Relaxed surfaces of Al3Te3Sb (Pc)

Miller indices refer to the conventional cell with roughly a = 7.3 Å, b = 8.5 Å, c = 7.3 Å, beta = 109.2°. A slab's termination, or an adsorbate's site, needn't be the most stable one. Unless it was free, the lattice is the bulk crystal's, which may come from another functional.

A (010) slab (12 Al, 4 Sb and 12 Te atoms), relaxed in r2SCAN+rVV10:
28
Lattice="7.3208 0 0 2.3776 6.9617 0 0 0 29.3435" pbc="T T F"
Te 5.978 4.432 7.029
Te 1.288 0.829 7.117
Al 8.093 3.234 7.689
Te 4.836 0.858 9.131
Al 4.971 3.514 9.235
Al 0.073 0.149 9.295
Sb 2.459 4.423 9.348
Al 3.773 0.16 11.471
Al 1.241 3.495 11.539
Sb 6.073 4.43 11.482
Te 1.188 0.847 11.615
Te 4.976 0.791 13.641
Al 4.825 3.332 13.578
Te 2.417 4.488 13.689
Te 1.316 0.791 15.703
Te 6.078 4.488 15.654
Al 1.165 3.332 15.765
Te 4.849 0.847 17.729
Al 4.901 3.495 17.804
Al 0.113 0.16 17.872
Sb 2.412 4.43 17.862
Al 3.734 0.149 20.049
Sb 6.12 4.423 19.996
Al 1.31 3.514 20.109
Te 1.176 0.858 20.213
Al 4.432 3.234 21.655
Te 4.948 0.829 22.227
Te 2.317 4.432 22.314
